Relaxed structures from a DFT study of CH3CH2O adsorbed on Ir(111) precovered with 11.6 F per nm²

They can include metastable forms and reference structures, such as a clean host or a free molecule. Learned potentials proposed many of the starting structures, and made any amorphous part.

A slab (C2F12H5Ir96O), relaxed in rev-vdW-DF2 with the first 64 atoms held:
116
Lattice="10.9144 0 0 -5.4572 9.4522 0 0 0 30" pbc="T T F"
Ir 1.364 0.788 6
Ir 4.093 0.788 6
Ir 6.822 0.788 6
Ir 9.55 0.788 6
Ir 0 3.151 6
Ir 2.729 3.151 6
Ir 5.457 3.151 6
Ir 8.186 3.151 6
Ir -1.364 5.514 6
Ir 1.364 5.514 6
Ir 4.093 5.514 6
Ir 6.822 5.514 6
Ir -2.729 7.877 6
Ir 0 7.877 6
Ir 2.729 7.877 6
Ir 5.457 7.877 6
Ir 0 0 8.228
Ir 2.729 0 8.228
Ir 5.457 0 8.228
Ir 8.186 0 8.228
Ir -1.364 2.363 8.228
Ir 1.364 2.363 8.228
Ir 4.093 2.363 8.228
Ir 6.822 2.363 8.228
Ir -2.729 4.726 8.228
Ir 0 4.726 8.228
Ir 2.729 4.726 8.228
Ir 5.457 4.726 8.228
Ir -4.093 7.089 8.228
Ir -1.364 7.089 8.228
Ir 1.364 7.089 8.228
Ir 4.093 7.089 8.228
Ir 0 1.575 10.456
Ir 2.729 1.575 10.456
Ir 5.457 1.575 10.456
Ir 8.186 1.575 10.456
Ir -1.364 3.938 10.456
Ir 1.364 3.938 10.456
Ir 4.093 3.938 10.456
Ir 6.822 3.938 10.456
Ir -2.729 6.301 10.456
Ir 0 6.301 10.456
Ir 2.729 6.301 10.456
Ir 5.457 6.301 10.456
Ir -4.093 8.665 10.456
Ir -1.364 8.665 10.456
Ir 1.364 8.665 10.456
Ir 4.093 8.665 10.456
Ir 1.364 0.788 12.684
Ir 4.093 0.788 12.684
Ir 6.822 0.788 12.684
Ir 9.55 0.788 12.684
Ir 0 3.151 12.684
Ir 2.729 3.151 12.684
Ir 5.457 3.151 12.684
Ir 8.186 3.151 12.684
Ir -1.364 5.514 12.684
Ir 1.364 5.514 12.684
Ir 4.093 5.514 12.684
Ir 6.822 5.514 12.684
Ir -2.729 7.877 12.684
Ir 0 7.877 12.684
Ir 2.729 7.877 12.684
Ir 5.457 7.877 12.684
Ir -2.728 9.446 14.845
Ir 10.897 0.005 14.917
Ir 1.37 2.361 14.948
Ir 4.102 2.385 14.872
Ir 6.821 7.063 14.919
Ir 0.027 9.44 14.871
Ir -1.361 2.366 14.958
Ir 6.83 2.359 14.956
Ir -2.719 4.718 14.958
Ir 0.002 4.72 14.96
Ir 2.727 4.73 14.951
Ir 5.462 4.725 14.951
Ir -1.357 7.087 14.951
Ir 1.372 7.081 14.952
Ir 4.097 7.083 14.952
Ir 2.735 9.447 14.95
Ir 5.448 1.564 17.047
Ir -4.07 8.67 17.033
Ir 0.04 1.546 17.102
Ir 2.738 1.543 17.052
Ir 8.179 1.565 17.108
Ir -1.358 3.933 17.11
Ir 1.383 3.912 17.105
Ir 4.098 3.911 17.091
Ir 6.818 3.92 17.108
Ir -2.726 6.333 17.103
Ir -0.006 6.316 17.106
Ir 2.731 6.297 17.103
Ir 5.477 6.308 17.101
Ir -1.387 8.673 17.056
Ir 1.346 8.671 17.089
Ir 4.118 8.665 17.1
O 4.111 0.788 18.548
F 0.088 1.512 19.019
F 8.16 1.558 19.009
F 4.097 3.801 19.008
F -1.354 3.93 19.003
F 1.4 3.887 19.008
F 6.803 3.895 19.01
F -0.015 6.337 19.008
F 2.737 6.296 18.997
F 5.489 6.327 19.002
F -2.725 6.387 19.02
F 1.252 8.726 19.006
F 4.14 8.661 19.002
C 4.097 0.781 20.038
H 1.946 0.579 20.182
H -2.602 8.466 20.186
H 5.037 0.279 20.312
H 4.13 1.846 20.311
C 2.863 0.066 20.511
H 2.863 0.07 21.613

A slab (C2F12H5Ir96O), relaxed in rev-vdW-DF2 with the first 64 atoms held:
116
Lattice="10.9144 0 0 -5.4572 9.4522 0 0 0 30" pbc="T T F"
Ir 1.364 0.788 6
Ir 4.093 0.788 6
Ir 6.822 0.788 6
Ir 9.55 0.788 6
Ir 0 3.151 6
Ir 2.729 3.151 6
Ir 5.457 3.151 6
Ir 8.186 3.151 6
Ir -1.364 5.514 6
Ir 1.364 5.514 6
Ir 4.093 5.514 6
Ir 6.822 5.514 6
Ir -2.729 7.877 6
Ir 0 7.877 6
Ir 2.729 7.877 6
Ir 5.457 7.877 6
Ir 0 0 8.228
Ir 2.729 0 8.228
Ir 5.457 0 8.228
Ir 8.186 0 8.228
Ir -1.364 2.363 8.228
Ir 1.364 2.363 8.228
Ir 4.093 2.363 8.228
Ir 6.822 2.363 8.228
Ir -2.729 4.726 8.228
Ir 0 4.726 8.228
Ir 2.729 4.726 8.228
Ir 5.457 4.726 8.228
Ir -4.093 7.089 8.228
Ir -1.364 7.089 8.228
Ir 1.364 7.089 8.228
Ir 4.093 7.089 8.228
Ir 0 1.575 10.456
Ir 2.729 1.575 10.456
Ir 5.457 1.575 10.456
Ir 8.186 1.575 10.456
Ir -1.364 3.938 10.456
Ir 1.364 3.938 10.456
Ir 4.093 3.938 10.456
Ir 6.822 3.938 10.456
Ir -2.729 6.301 10.456
Ir 0 6.301 10.456
Ir 2.729 6.301 10.456
Ir 5.457 6.301 10.456
Ir -4.093 8.665 10.456
Ir -1.364 8.665 10.456
Ir 1.364 8.665 10.456
Ir 4.093 8.665 10.456
Ir 1.364 0.788 12.684
Ir 4.093 0.788 12.684
Ir 6.822 0.788 12.684
Ir 9.55 0.788 12.684
Ir 0 3.151 12.684
Ir 2.729 3.151 12.684
Ir 5.457 3.151 12.684
Ir 8.186 3.151 12.684
Ir -1.364 5.514 12.684
Ir 1.364 5.514 12.684
Ir 4.093 5.514 12.684
Ir 6.822 5.514 12.684
Ir -2.729 7.877 12.684
Ir 0 7.877 12.684
Ir 2.729 7.877 12.684
Ir 5.457 7.877 12.684
Ir 0.004 0.021 14.878
Ir 1.367 2.367 14.949
Ir 4.086 2.368 14.919
Ir 6.841 2.369 14.923
Ir -2.716 4.722 14.95
Ir 2.727 4.723 14.949
Ir 5.466 4.722 14.946
Ir -4.07 7.076 14.871
Ir -1.354 7.082 14.95
Ir 1.363 7.083 14.95
Ir 4.079 7.075 14.874
Ir 0.004 9.434 14.922
Ir 2.733 9.45 14.949
Ir -1.359 2.368 14.95
Ir 0.007 4.723 14.959
Ir -2.723 9.447 14.951
Ir 5.465 1.573 17.044
Ir 5.462 6.317 17.045
Ir 4.107 8.654 17.048
Ir 0.009 1.552 17.092
Ir 2.751 1.558 17.101
Ir 8.183 1.558 17.103
Ir -1.365 3.933 17.106
Ir 1.38 3.932 17.101
Ir 4.121 3.932 17.1
Ir 6.813 3.936 17.106
Ir -2.741 6.31 17.087
Ir 0.006 6.306 17.106
Ir 2.753 6.308 17.093
Ir -4.099 8.656 17.054
Ir -1.365 8.676 17.107
Ir 1.377 8.678 17.102
O 5.471 7.825 18.554
F 0.034 1.485 19.005
F 2.764 1.541 19.012
F 8.173 1.549 19.015
F -1.361 3.932 18.999
F 1.384 3.932 18.995
F 4.145 3.943 19.012
F 6.798 3.936 19.016
F 0.01 6.303 19
F 2.84 6.341 19.009
F -2.833 6.364 19.004
F -1.372 8.689 19.017
F 1.373 8.695 19.015
C 5.487 7.625 20.052
H 5.281 6.553 20.181
H -4.389 7.848 20.335
H 3.452 8.292 20.337
H 10.151 0.12 20.576
C 4.464 8.508 20.705
H 4.481 8.278 21.783

A slab (C2F12H5Ir96O), relaxed in rev-vdW-DF2 with the first 64 atoms held:
116
Lattice="10.9144 0 0 -5.4572 9.4522 0 0 0 30" pbc="T T F"
Ir 1.364 0.788 6
Ir 4.093 0.788 6
Ir 6.822 0.788 6
Ir 9.55 0.788 6
Ir 0 3.151 6
Ir 2.729 3.151 6
Ir 5.457 3.151 6
Ir 8.186 3.151 6
Ir -1.364 5.514 6
Ir 1.364 5.514 6
Ir 4.093 5.514 6
Ir 6.822 5.514 6
Ir -2.729 7.877 6
Ir 0 7.877 6
Ir 2.729 7.877 6
Ir 5.457 7.877 6
Ir 0 0 8.228
Ir 2.729 0 8.228
Ir 5.457 0 8.228
Ir 8.186 0 8.228
Ir -1.364 2.363 8.228
Ir 1.364 2.363 8.228
Ir 4.093 2.363 8.228
Ir 6.822 2.363 8.228
Ir -2.729 4.726 8.228
Ir 0 4.726 8.228
Ir 2.729 4.726 8.228
Ir 5.457 4.726 8.228
Ir -4.093 7.089 8.228
Ir -1.364 7.089 8.228
Ir 1.364 7.089 8.228
Ir 4.093 7.089 8.228
Ir 0 1.575 10.456
Ir 2.729 1.575 10.456
Ir 5.457 1.575 10.456
Ir 8.186 1.575 10.456
Ir -1.364 3.938 10.456
Ir 1.364 3.938 10.456
Ir 4.093 3.938 10.456
Ir 6.822 3.938 10.456
Ir -2.729 6.301 10.456
Ir 0 6.301 10.456
Ir 2.729 6.301 10.456
Ir 5.457 6.301 10.456
Ir -4.093 8.665 10.456
Ir -1.364 8.665 10.456
Ir 1.364 8.665 10.456
Ir 4.093 8.665 10.456
Ir 1.364 0.788 12.684
Ir 4.093 0.788 12.684
Ir 6.822 0.788 12.684
Ir 9.55 0.788 12.684
Ir 0 3.151 12.684
Ir 2.729 3.151 12.684
Ir 5.457 3.151 12.684
Ir 8.186 3.151 12.684
Ir -1.364 5.514 12.684
Ir 1.364 5.514 12.684
Ir 4.093 5.514 12.684
Ir 6.822 5.514 12.684
Ir -2.729 7.877 12.684
Ir 0 7.877 12.684
Ir 2.729 7.877 12.684
Ir 5.457 7.877 12.684
Ir -1.361 2.36 14.843
Ir 1.373 2.353 14.946
Ir 6.821 2.357 14.942
Ir 0.026 4.736 14.914
Ir 8.17 4.736 14.91
Ir -4.09 7.086 14.946
Ir -1.357 7.088 14.948
Ir 1.372 7.085 14.947
Ir 4.099 7.069 14.931
Ir -5.433 9.443 14.894
Ir 2.716 9.44 14.893
Ir 4.099 2.357 14.964
Ir 2.739 4.713 14.957
Ir 5.458 4.714 14.955
Ir -2.719 9.449 14.95
Ir 0 9.449 14.951
Ir -1.358 3.939 17.012
Ir -0.052 1.595 17.084
Ir 2.707 1.568 17.107
Ir 5.496 1.567 17.105
Ir 8.251 1.581 17.075
Ir 1.341 3.916 17.1
Ir 4.103 3.929 17.112
Ir 6.865 3.915 17.096
Ir -2.717 6.278 17.091
Ir 0.008 6.282 17.096
Ir 2.742 6.305 17.105
Ir 5.462 6.304 17.102
Ir 4.11 8.649 17.055
Ir -4.108 8.674 17.086
Ir -1.358 8.662 17.097
Ir 1.399 8.673 17.09
O 9.506 1.612 18.773
F 2.689 1.565 19.011
F 5.523 1.566 19.007
F 1.252 3.868 19.012
F 4.107 3.927 19.005
F 6.961 3.869 19.006
F -2.699 6.255 18.992
F -0.006 6.257 18.996
F 2.761 6.334 19.009
F 5.456 6.326 19.006
F -4.123 8.657 18.998
F -1.355 8.657 18.99
F 1.417 8.684 19.007
H 4.27 8.961 19.024
C 9.476 0.479 19.643
H 8.437 0.32 19.973
H 0.558 0.893 20.387
C 10.474 0.63 20.755
H 5.08 9.143 21.322
H -0.804 1.426 21.426

A slab (C2F12H5Ir96O), relaxed in rev-vdW-DF2 with the first 64 atoms held:
116
Lattice="10.9144 0 0 -5.4572 9.4522 0 0 0 30" pbc="T T F"
Ir 1.364 0.788 6
Ir 4.093 0.788 6
Ir 6.822 0.788 6
Ir 9.55 0.788 6
Ir 0 3.151 6
Ir 2.729 3.151 6
Ir 5.457 3.151 6
Ir 8.186 3.151 6
Ir -1.364 5.514 6
Ir 1.364 5.514 6
Ir 4.093 5.514 6
Ir 6.822 5.514 6
Ir -2.729 7.877 6
Ir 0 7.877 6
Ir 2.729 7.877 6
Ir 5.457 7.877 6
Ir 0 0 8.228
Ir 2.729 0 8.228
Ir 5.457 0 8.228
Ir 8.186 0 8.228
Ir -1.364 2.363 8.228
Ir 1.364 2.363 8.228
Ir 4.093 2.363 8.228
Ir 6.822 2.363 8.228
Ir -2.729 4.726 8.228
Ir 0 4.726 8.228
Ir 2.729 4.726 8.228
Ir 5.457 4.726 8.228
Ir -4.093 7.089 8.228
Ir -1.364 7.089 8.228
Ir 1.364 7.089 8.228
Ir 4.093 7.089 8.228
Ir 0 1.575 10.456
Ir 2.729 1.575 10.456
Ir 5.457 1.575 10.456
Ir 8.186 1.575 10.456
Ir -1.364 3.938 10.456
Ir 1.364 3.938 10.456
Ir 4.093 3.938 10.456
Ir 6.822 3.938 10.456
Ir -2.729 6.301 10.456
Ir 0 6.301 10.456
Ir 2.729 6.301 10.456
Ir 5.457 6.301 10.456
Ir -4.093 8.665 10.456
Ir -1.364 8.665 10.456
Ir 1.364 8.665 10.456
Ir 4.093 8.665 10.456
Ir 1.364 0.788 12.684
Ir 4.093 0.788 12.684
Ir 6.822 0.788 12.684
Ir 9.55 0.788 12.684
Ir 0 3.151 12.684
Ir 2.729 3.151 12.684
Ir 5.457 3.151 12.684
Ir 8.186 3.151 12.684
Ir -1.364 5.514 12.684
Ir 1.364 5.514 12.684
Ir 4.093 5.514 12.684
Ir 6.822 5.514 12.684
Ir -2.729 7.877 12.684
Ir 0 7.877 12.684
Ir 2.729 7.877 12.684
Ir 5.457 7.877 12.684
Ir 0.006 0.018 14.874
Ir -1.348 2.379 14.916
Ir 6.81 2.369 14.922
Ir -2.717 4.72 14.946
Ir 5.464 4.727 14.95
Ir -4.07 7.076 14.872
Ir 1.359 7.083 14.949
Ir 4.082 7.069 14.87
Ir 2.734 9.431 14.921
Ir 1.377 2.366 14.952
Ir 4.095 2.36 14.956
Ir 0.01 4.728 14.955
Ir 2.731 4.717 14.954
Ir -1.351 7.088 14.951
Ir -2.723 9.45 14.956
Ir 0.004 9.451 14.953
Ir 8.209 1.554 17.039
Ir 5.461 6.325 17.044
Ir -0.012 1.554 17.09
Ir 2.725 1.558 17.108
Ir 5.489 1.573 17.104
Ir -1.37 3.918 17.102
Ir 1.375 3.933 17.105
Ir 6.835 3.933 17.1
Ir 4.116 3.953 17.105
Ir -2.741 6.307 17.088
Ir 0.007 6.306 17.104
Ir 2.754 6.312 17.095
Ir -4.104 8.657 17.052
Ir -1.371 8.662 17.108
Ir 1.403 8.677 17.107
Ir 4.095 8.675 17.053
O 5.465 7.819 18.557
F -0.036 1.482 19.014
F 2.712 1.532 19.01
F 5.516 1.576 19.005
F -1.381 3.886 19.005
F 1.376 3.934 18.998
F 6.833 3.944 19.009
F 4.138 3.985 19.009
F 0.01 6.303 18.998
F -2.827 6.354 19.004
F 2.839 6.352 19.011
F -1.391 8.658 19.01
F 1.462 8.715 19.022
C 5.478 7.565 20.045
H 5.191 6.508 20.139
H -4.382 7.699 20.324
H 3.502 8.374 20.368
H 10.304 0.089 20.66
C 4.529 8.496 20.742
H 4.528 8.217 21.808

A slab (C2F12H5Ir96O), relaxed in rev-vdW-DF2 with the first 64 atoms held:
116
Lattice="10.9144 0 0 -5.4572 9.4522 0 0 0 30" pbc="T T F"
Ir 1.364 0.788 6
Ir 4.093 0.788 6
Ir 6.822 0.788 6
Ir 9.55 0.788 6
Ir 0 3.151 6
Ir 2.729 3.151 6
Ir 5.457 3.151 6
Ir 8.186 3.151 6
Ir -1.364 5.514 6
Ir 1.364 5.514 6
Ir 4.093 5.514 6
Ir 6.822 5.514 6
Ir -2.729 7.877 6
Ir 0 7.877 6
Ir 2.729 7.877 6
Ir 5.457 7.877 6
Ir 0 0 8.228
Ir 2.729 0 8.228
Ir 5.457 0 8.228
Ir 8.186 0 8.228
Ir -1.364 2.363 8.228
Ir 1.364 2.363 8.228
Ir 4.093 2.363 8.228
Ir 6.822 2.363 8.228
Ir -2.729 4.726 8.228
Ir 0 4.726 8.228
Ir 2.729 4.726 8.228
Ir 5.457 4.726 8.228
Ir -4.093 7.089 8.228
Ir -1.364 7.089 8.228
Ir 1.364 7.089 8.228
Ir 4.093 7.089 8.228
Ir 0 1.575 10.456
Ir 2.729 1.575 10.456
Ir 5.457 1.575 10.456
Ir 8.186 1.575 10.456
Ir -1.364 3.938 10.456
Ir 1.364 3.938 10.456
Ir 4.093 3.938 10.456
Ir 6.822 3.938 10.456
Ir -2.729 6.301 10.456
Ir 0 6.301 10.456
Ir 2.729 6.301 10.456
Ir 5.457 6.301 10.456
Ir -4.093 8.665 10.456
Ir -1.364 8.665 10.456
Ir 1.364 8.665 10.456
Ir 4.093 8.665 10.456
Ir 1.364 0.788 12.684
Ir 4.093 0.788 12.684
Ir 6.822 0.788 12.684
Ir 9.55 0.788 12.684
Ir 0 3.151 12.684
Ir 2.729 3.151 12.684
Ir 5.457 3.151 12.684
Ir 8.186 3.151 12.684
Ir -1.364 5.514 12.684
Ir 1.364 5.514 12.684
Ir 4.093 5.514 12.684
Ir 6.822 5.514 12.684
Ir -2.729 7.877 12.684
Ir 0 7.877 12.684
Ir 2.729 7.877 12.684
Ir 5.457 7.877 12.684
Ir 0.004 0.02 14.881
Ir -2.72 4.718 14.946
Ir 0.006 4.706 14.922
Ir 2.73 4.718 14.945
Ir 5.465 4.722 14.949
Ir -4.077 7.078 14.869
Ir -1.366 7.096 14.915
Ir 1.376 7.098 14.916
Ir 4.087 7.077 14.871
Ir 2.731 0.001 14.955
Ir 5.463 0.002 14.953
Ir 8.193 0.002 14.954
Ir -1.366 2.365 14.951
Ir 1.377 2.363 14.951
Ir 4.1 2.36 14.958
Ir 6.826 2.36 14.959
Ir 0.004 6.304 17.039
Ir 5.463 6.32 17.044
Ir 0.01 1.555 17.095
Ir 2.727 1.557 17.107
Ir 5.465 1.569 17.107
Ir 8.207 1.556 17.107
Ir -1.354 3.952 17.104
Ir 1.364 3.953 17.097
Ir 4.105 3.958 17.101
Ir 6.824 3.957 17.104
Ir -2.715 6.31 17.086
Ir 2.728 6.309 17.09
Ir -1.363 8.639 17.103
Ir 1.381 8.641 17.106
Ir 4.111 8.646 17.054
Ir -4.096 8.65 17.056
O 5.467 7.81 18.561
F 0.03 1.496 19.007
F 2.72 1.533 19.008
F 8.22 1.541 19.01
F 5.469 1.568 19
F -1.333 3.986 19.006
F 1.353 3.985 19
F 4.125 3.991 19.005
F 6.815 3.984 19.006
F 2.81 6.348 19.014
F -2.806 6.363 19.01
F -1.372 8.611 19.014
F 1.378 8.607 19.018
H 5.156 6.517 20.15
C 5.457 7.571 20.051
H -4.405 7.693 20.341
H 3.489 8.412 20.331
H 10.293 0.111 20.637
C 4.509 8.52 20.724
H 4.484 8.25 21.792
